Relaxed structures: Fm-3m NaF(100) on Pnma MgB4(101)

4 cells of NaF(100) on 1 of MgB4(101), with [001] along [010]; the film is strained by +1.1% and −3.7% in the plane and +0.7% along its normal. The learned potential PET-MAD placed the film on the substrate, for up to three pairs of terminations. DFT then relaxed up to 6 Å on each side of the interface, with the rest of the substrate held and the rest of the film rigid, and the same atoms of each slab alone.

The interface (80 B, 32 F, 20 Mg and 32 Na atoms), relaxed in r2SCAN+rVV10:
164
Lattice="4.3772 0 0 0 9.1951 0 0 0 53.76" pbc="T T F"
B 1.095 1.339 7.346
Mg 1.054 3.664 7.261
Mg 3.278 8.069 7.369
B 3.278 4.794 8.032
B 2.468 0.978 8.078
B 4.099 0.983 8.077
B 1.091 7.323 8.286
B 1.093 9.064 8.508
B 2.433 6.303 8.57
B 4.125 6.303 8.574
B 0.247 4.694 9.241
B 1.932 4.689 9.229
B 3.283 1.929 9.407
B 3.279 3.665 9.466
B 0.256 0.793 9.829
B 1.936 0.791 9.827
B 1.092 6.197 9.796
Mg 3.284 7.725 10.397
Mg 1.097 2.892 10.674
B 3.284 0.847 10.856
B 1.094 6.79 11.442
Mg 3.286 4.773 11.552
Mg 1.094 9.086 11.959
B 3.283 1.475 12.472
B 2.443 6.842 12.488
B 4.123 6.842 12.488
B 1.094 3.997 12.793
B 1.094 5.732 12.931
B 2.443 2.99 13.04
B 4.123 2.99 13.04
B 0.254 1.376 13.662
B 1.934 1.376 13.662
B 3.283 7.829 13.771
B 3.283 0.369 13.909
B 1.094 2.891 14.23
B 0.254 6.719 14.214
B 1.934 6.719 14.214
Mg 3.283 4.475 14.743
Mg 1.094 8.783 15.135
B 3.283 6.778 15.249
B 1.094 3.532 15.849
Mg 3.283 1.527 15.963
Mg 1.094 5.835 16.355
B 2.443 3.591 16.884
B 4.123 3.591 16.884
B 3.283 7.419 16.868
B 1.094 0.746 17.189
B 1.094 2.482 17.327
B 2.443 8.934 17.436
B 4.123 8.934 17.436
B 0.254 7.32 18.058
B 1.934 7.32 18.058
B 3.283 4.578 18.166
B 3.283 6.313 18.305
B 0.254 3.468 18.61
B 1.934 3.468 18.61
B 1.094 8.835 18.626
Mg 3.283 1.224 19.139
Mg 1.094 5.532 19.531
B 3.283 3.527 19.645
B 1.094 0.281 20.245
Mg 3.283 7.471 20.359
Mg 1.094 2.584 20.751
B 2.443 0.34 21.28
B 4.123 0.34 21.28
B 3.283 4.168 21.264
B 1.094 6.69 21.585
B 1.094 8.426 21.723
B 2.443 5.683 21.831
B 4.123 5.683 21.831
B 0.254 4.069 22.454
B 1.934 4.069 22.454
B 3.283 1.327 22.562
B 3.283 3.062 22.701
B 0.254 0.217 23.006
B 1.934 0.217 23.006
B 1.094 5.584 23.022
Mg 3.283 7.134 23.537
Mg 1.094 2.288 23.916
B 3.283 0.235 24.043
B 1.093 6.228 24.653
Mg 3.282 4.107 24.895
Mg 1.094 8.581 25.077
B 3.282 0.818 25.685
B 2.444 6.255 25.684
B 4.119 6.255 25.683
B 1.094 3.357 25.986
B 1.093 5.135 26.113
B 2.454 2.367 26.273
B 4.111 2.367 26.272
B 0.241 0.778 26.86
B 1.945 0.778 26.86
B 3.281 7.198 27.021
B 3.281 8.952 27.219
B 1.094 2.224 27.413
B 0.266 6.132 27.413
B 1.919 6.131 27.413
Mg 1.092 8.283 28.051
Mg 1.087 4.163 28.327
B 3.281 5.83 28.325
F 3.28 6.426 29.93
Na 1.089 1.667 30.004
F 1.091 8.504 30.051
Na 3.279 8.793 30.094
Na 3.276 3.798 30.345
Na 1.091 6.328 30.347
F 1.088 4.164 30.393
F 3.278 1.671 30.609
F 1.088 6.328 32.595
F 3.276 8.535 32.569
Na 1.088 8.65 32.585
F 1.088 1.694 32.736
Na 3.276 1.683 32.73
Na 1.087 3.957 32.658
F 3.276 4.053 32.658
Na 3.276 6.3 32.684
F 1.087 8.586 34.936
Na 3.276 8.593 34.941
Na 1.087 1.696 34.986
F 3.276 1.693 34.997
F 1.087 4.009 34.964
Na 3.276 3.995 34.967
Na 1.087 6.301 34.952
F 3.276 6.298 34.959
F 1.087 1.698 37.266
Na 3.276 1.698 37.266
Na 1.087 3.997 37.266
F 3.276 3.997 37.266
F 1.087 6.295 37.266
Na 3.276 6.295 37.266
Na 1.087 8.594 37.266
F 3.276 8.594 37.266
Na 1.087 1.698 39.556
F 3.276 1.698 39.556
F 1.087 3.997 39.556
Na 3.276 3.997 39.556
Na 1.087 6.295 39.556
F 3.276 6.295 39.556
F 1.087 8.594 39.556
Na 3.276 8.594 39.556
F 1.087 1.698 41.845
Na 3.276 1.698 41.845
Na 1.087 3.997 41.845
F 3.276 3.997 41.845
F 1.087 6.295 41.845
Na 3.276 6.295 41.845
Na 1.087 8.594 41.845
F 3.276 8.594 41.845
F 3.283 1.701 44.143
F 1.094 3.999 44.143
F 3.283 6.298 44.143
F 1.094 8.597 44.143
Na 1.093 1.702 44.15
Na 3.281 4.001 44.15
Na 1.093 6.3 44.15
Na 3.281 8.599 44.15
Na 3.276 1.697 46.434
Na 1.087 3.996 46.434
Na 3.276 6.295 46.434
Na 1.087 8.593 46.434
F 1.088 1.697 46.472
F 3.277 3.996 46.472
F 1.088 6.294 46.472
F 3.277 8.593 46.472

The strained slab of Fm-3m NaF(100) alone (32 F and 32 Na atoms), relaxed in r2SCAN+rVV10:
64
Lattice="4.3772 0 0 0 9.1951 0 0 0 30.24" pbc="T T F"
Na 1.089 1.684 7.085
F 3.278 1.684 7.07
F 1.089 3.982 7.07
Na 3.278 3.98 7.086
Na 1.09 6.28 7.084
F 3.278 6.281 7.067
F 1.089 8.581 7.067
Na 3.277 8.58 7.083
F 1.09 1.685 9.382
Na 3.278 1.684 9.378
Na 1.088 3.983 9.38
F 3.277 3.984 9.382
F 1.089 6.282 9.381
Na 3.277 6.282 9.376
Na 1.089 8.582 9.377
F 3.278 8.581 9.38
Na 1.089 1.684 11.683
F 3.278 1.685 11.683
F 1.089 3.984 11.683
Na 3.277 3.985 11.684
Na 1.091 6.283 11.683
F 3.279 6.283 11.683
F 1.091 8.581 11.682
Na 3.28 8.581 11.683
F 1.09 1.685 13.983
Na 3.278 1.685 13.983
Na 1.09 3.984 13.983
F 3.278 3.984 13.983
F 1.09 6.283 13.983
Na 3.278 6.283 13.983
Na 1.09 8.582 13.983
F 3.278 8.582 13.983
Na 1.09 1.685 16.273
F 3.278 1.685 16.273
F 1.09 3.984 16.273
Na 3.278 3.984 16.273
Na 1.09 6.283 16.273
F 3.278 6.283 16.273
F 1.09 8.582 16.273
Na 3.278 8.582 16.273
F 1.09 1.685 18.562
Na 3.278 1.685 18.562
Na 1.09 3.984 18.562
F 3.278 3.984 18.562
F 1.09 6.283 18.562
Na 3.278 6.283 18.562
Na 1.09 8.582 18.562
F 3.278 8.582 18.562
Na 1.095 1.69 20.867
F 3.285 1.688 20.86
F 1.096 3.987 20.86
Na 3.283 3.989 20.867
Na 1.095 6.288 20.867
F 3.285 6.286 20.86
F 1.096 8.585 20.86
Na 3.283 8.587 20.867
F 1.091 1.685 23.189
Na 3.278 1.685 23.151
Na 1.09 3.984 23.151
F 3.279 3.983 23.189
F 1.091 6.282 23.189
Na 3.278 6.282 23.151
Na 1.09 8.581 23.151
F 3.279 8.581 23.189
